Relaxed crystal structures

HgCr2O7 (C2), relaxed in r2SCAN+rVV10:
{"group": "C2", "cell": {"a": 7.491, "b": 8.395, "c": 5.115, "beta": 100.72}, "sites": [["Hg", "2a", 0, 0.354, 0], ["Cr", "4c", 0.1985, -0.0133, 0.4261], ["O", "2b", 0, 0.9021, 0.5], ["O", "4c", 0.3339, 0.0292, 0.7016], ["O", "4c", 0.1511, 0.1462, 0.2549], ["O", "4c", 0.2903, 0.8563, 0.259]]}

CdSb2O6 (P42/mnm), relaxed in r2SCAN+rVV10:
{"group": "P4_2/mnm", "cell": {"a": 4.794, "c": 9.533}, "sites": [["Cd", "2a", 0, 0, 0], ["Sb", "4e", 0, 0, 0.332], ["O", "4f", 0.3217, 0.3217, 0], ["O", "8j", 0.2927, 0.2927, 0.3161]]}

CdSb2O6 (P-31c), relaxed in r2SCAN+rVV10:
{"group": "P-31c", "cell": {"a": 5.271, "c": 8.753}, "sites": [["Sb", "2b", 0, 0, 0], ["Cd", "2c", "1/3", "2/3", 0.25], ["Sb", "2d", "2/3", "1/3", 0.25], ["O", "12i", 0.3402, 0.0399, 0.1211]]}

CdSb2O6 (P21212), relaxed in r2SCAN+rVV10:
{"group": "P2_12_12", "cell": {"a": 4.473, "b": 5.207, "c": 9.063}, "sites": [["Cd", "2a", 0, 0, 0.7581], ["Sb", "2a", 0, 0, 0.0935], ["Sb", "2b", 0, 0.5, 0.5736], ["O", "4c", 0.2513, 0.3646, 0.7412], ["O", "4c", 0.2572, 0.8206, 0.9374], ["O", "4c", 0.2507, 0.8163, 0.5721]]}

CdTeO4 (P2/c), relaxed in r2SCAN+rVV10:
{"group": "P2/c", "cell": {"a": 5.04, "b": 5.823, "c": 5.171, "beta": 94.32}, "sites": [["Cd", "2f", 0.5, 0.6742, 0.25], ["Te", "2e", 0, 0.1593, 0.25], ["O", "4g", 0.2042, 0.9049, 0.4447], ["O", "4g", 0.2462, 0.3678, 0.3886]]}

CdTeO4 (P21/c), relaxed in r2SCAN+rVV10:
{"group": "P2_1/c", "cell": {"a": 6.681, "b": 4.886, "c": 5.546, "beta": 124.72}, "sites": [["Te", "2a", 0, 0, 0], ["Cd", "2b", 0.5, 0, 0], ["O", "4e", 0.1299, 0.2458, 0.3425], ["O", "4e", 0.3079, 0.8447, 0.1959]]}
